Relaxed surfaces of Fe5Ni7 (C2/m)

Miller indices refer to the conventional cell with roughly a = 10.6 Å, b = 3.5 Å, c = 7.2 Å, beta = 90.5°. A slab's termination, or an adsorbate's site, needn't be the most stable one. Unless it was free, the lattice is the bulk crystal's, which may come from another functional.

A (312) slab (20 Fe and 28 Ni atoms, net moment 74.6 μB), relaxed in RPBE:
48
Lattice="7.5819 0 0 -2.6579 8.9061 0 0 0 20.3879" pbc="T T F"
Fe -1.478 7.969 7.039
Fe 5.016 1.289 7.098
Ni -0.081 1.365 7.136
Fe 2.404 1.396 7.108
Ni 3.703 3.542 7.148
Ni 1.144 3.591 7.143
Fe 6.205 3.63 7.08
Ni -0.152 5.816 7.142
Fe 2.344 5.791 7.066
Ni 4.898 5.801 7.146
Ni 3.617 8.008 7.16
Ni 1.068 8.063 7.153
Ni 6.22 2.141 9.142
Ni 4.966 4.344 9.148
Fe -0.111 4.354 9.144
Ni 2.429 4.361 9.139
Fe 3.655 6.529 9.139
Ni -1.402 6.594 9.145
Fe -0.169 8.747 9.144
Fe 4.853 8.871 9.145
Ni 1.187 2.139 9.155
Fe 3.692 2.159 9.175
Ni 1.16 6.58 9.16
Ni 2.351 8.826 9.165
Fe 1.221 0.724 11.249
Ni 3.716 0.673 11.227
Ni 6.278 0.659 11.243
Ni -0.09 2.909 11.24
Ni 2.447 2.892 11.249
Fe 4.987 2.9 11.244
Ni -1.344 5.112 11.246
Fe 1.184 5.094 11.213
Ni 3.69 5.114 11.232
Ni -0.132 7.334 11.223
Fe 4.947 7.289 11.242
Fe 2.387 7.412 11.244
Ni 5.028 1.438 13.245
Ni -0.022 1.452 13.241
Ni 1.174 3.711 13.24
Ni 3.733 3.662 13.245
Ni 1.151 8.096 13.235
Ni -1.399 8.151 13.228
Fe 2.532 1.462 13.321
Fe 6.253 3.623 13.308
Fe 2.472 5.857 13.28
Ni 4.957 5.888 13.252
Fe -0.14 5.964 13.29
Fe 3.696 8.19 13.349

A (312) slab with H added as an adsorbate (20 Fe, 1 H and 28 Ni atoms, net moment 74.8 μB), relaxed in RPBE with the first 24 atoms held:
49
Lattice="7.5819 0 0 -2.6579 8.9061 0 0 0 20.3879" pbc="T T F"
Fe 5.016 1.289 5.848
Fe 6.205 3.63 5.83
Fe 2.344 5.791 5.816
Fe -1.478 7.969 5.789
Ni -0.081 1.365 5.886
Fe 2.404 1.396 5.858
Ni 3.703 3.542 5.898
Ni 1.144 3.591 5.893
Ni -0.152 5.816 5.892
Ni 4.898 5.801 5.896
Ni 3.617 8.008 5.91
Ni 1.068 8.063 5.903
Ni 1.187 2.139 7.905
Ni 6.22 2.141 7.892
Fe 3.692 2.159 7.925
Ni 4.966 4.344 7.898
Fe -0.111 4.354 7.894
Ni 2.429 4.361 7.889
Fe 3.655 6.529 7.889
Ni -1.402 6.594 7.895
Ni 1.16 6.58 7.91
Fe -0.169 8.747 7.894
Ni 2.351 8.826 7.915
Fe 4.853 8.871 7.895
Ni 3.729 0.688 9.96
Ni 6.267 0.7 9.989
Fe 1.223 0.759 10.012
Ni -0.086 2.915 10.001
Ni 2.449 2.913 9.976
Fe 4.995 2.934 9.995
Ni -1.36 5.142 9.98
Fe 1.191 5.108 9.959
Ni 3.683 5.124 10.01
Ni -0.125 7.348 9.989
Fe 4.939 7.34 9.981
Fe 2.412 7.431 9.995
Ni 3.784 2.129 11.97
Ni 1.219 2.168 12.034
Fe -0.076 4.44 12.032
Ni 5.006 4.361 12.001
Ni -1.388 6.602 11.98
Ni 1.182 6.59 11.984
Fe -0.119 8.799 12.041
Ni 2.386 8.831 12.003
Ni 4.931 8.805 11.983
Fe 6.29 2.076 12.073
Fe 2.516 4.305 12.064
Fe 3.681 6.629 12.093
H 1.17 3.563 13.018

A (312) slab with H added as an adsorbate (20 Fe, 1 H and 28 Ni atoms, net moment 74.9 μB), relaxed in RPBE with the first 24 atoms held:
49
Lattice="7.5819 0 0 -2.6579 8.9061 0 0 0 20.3879" pbc="T T F"
Fe 5.016 1.289 5.848
Fe 6.205 3.63 5.83
Fe 2.344 5.791 5.816
Fe -1.478 7.969 5.789
Ni -0.081 1.365 5.886
Fe 2.404 1.396 5.858
Ni 3.703 3.542 5.898
Ni 1.144 3.591 5.893
Ni -0.152 5.816 5.892
Ni 4.898 5.801 5.896
Ni 3.617 8.008 5.91
Ni 1.068 8.063 5.903
Ni 1.187 2.139 7.905
Ni 6.22 2.141 7.892
Fe 3.692 2.159 7.925
Ni 4.966 4.344 7.898
Fe -0.111 4.354 7.894
Ni 2.429 4.361 7.889
Fe 3.655 6.529 7.889
Ni -1.402 6.594 7.895
Ni 1.16 6.58 7.91
Fe -0.169 8.747 7.894
Ni 2.351 8.826 7.915
Fe 4.853 8.871 7.895
Ni 3.73 0.689 9.969
Ni 6.263 0.695 9.99
Fe 1.213 0.756 10.003
Ni -0.083 2.91 10.02
Ni 2.447 2.906 9.965
Fe 4.988 2.923 9.999
Ni -1.364 5.137 9.971
Fe 1.194 5.103 9.963
Ni 3.687 5.124 9.999
Ni -0.125 7.346 9.99
Fe 4.937 7.335 9.981
Fe 2.408 7.424 9.998
Ni 3.761 2.123 12.02
Fe 2.512 4.299 12.04
Fe -0.096 4.443 12.023
Ni 5.01 4.36 12
Ni -1.393 6.602 11.98
Ni 1.183 6.564 11.994
Fe -0.121 8.768 12.041
Ni 2.383 8.825 12.005
Ni 4.925 8.805 11.981
Fe 6.296 2.069 12.068
Ni 1.21 2.179 12.053
Fe 3.68 6.632 12.097
H 2.503 2.684 13.03

A (312) slab (20 Fe and 28 Ni atoms, net moment 75.2 μB), relaxed in RPBE with the first 24 atoms held:
48
Lattice="7.5819 0 0 -2.6579 8.9061 0 0 0 20.3879" pbc="T T F"
Fe 5.016 1.289 5.848
Fe 6.205 3.63 5.83
Fe 2.344 5.791 5.816
Fe -1.478 7.969 5.789
Ni -0.081 1.365 5.886
Fe 2.404 1.396 5.858
Ni 3.703 3.542 5.898
Ni 1.144 3.591 5.893
Ni -0.152 5.816 5.892
Ni 4.898 5.801 5.896
Ni 3.617 8.008 5.91
Ni 1.068 8.063 5.903
Ni 1.187 2.139 7.905
Ni 6.22 2.141 7.892
Fe 3.692 2.159 7.925
Ni 4.966 4.344 7.898
Fe -0.111 4.354 7.894
Ni 2.429 4.361 7.889
Fe 3.655 6.529 7.889
Ni -1.402 6.594 7.895
Ni 1.16 6.58 7.91
Fe -0.169 8.747 7.894
Ni 2.351 8.826 7.915
Fe 4.853 8.871 7.895
Ni 3.737 0.686 9.963
Ni 6.276 0.696 9.993
Fe 1.226 0.755 10.006
Ni -0.082 2.917 10.01
Ni 2.458 2.912 9.979
Fe 5.002 2.931 9.998
Ni -1.353 5.145 9.976
Fe 1.201 5.104 9.96
Ni 3.697 5.131 10.001
Ni -0.116 7.347 9.993
Fe 4.946 7.338 9.989
Fe 2.417 7.429 10.004
Ni 3.782 2.122 11.978
Ni 1.227 2.173 12.018
Fe 2.53 4.301 12.028
Fe -0.084 4.428 12.016
Ni 5.011 4.354 12.006
Ni -1.379 6.599 11.985
Ni 1.198 6.559 11.996
Fe -0.107 8.79 12.045
Ni 2.393 8.824 12.011
Ni 4.94 8.807 11.995
Fe 6.307 2.068 12.08
Fe 3.697 6.637 12.107
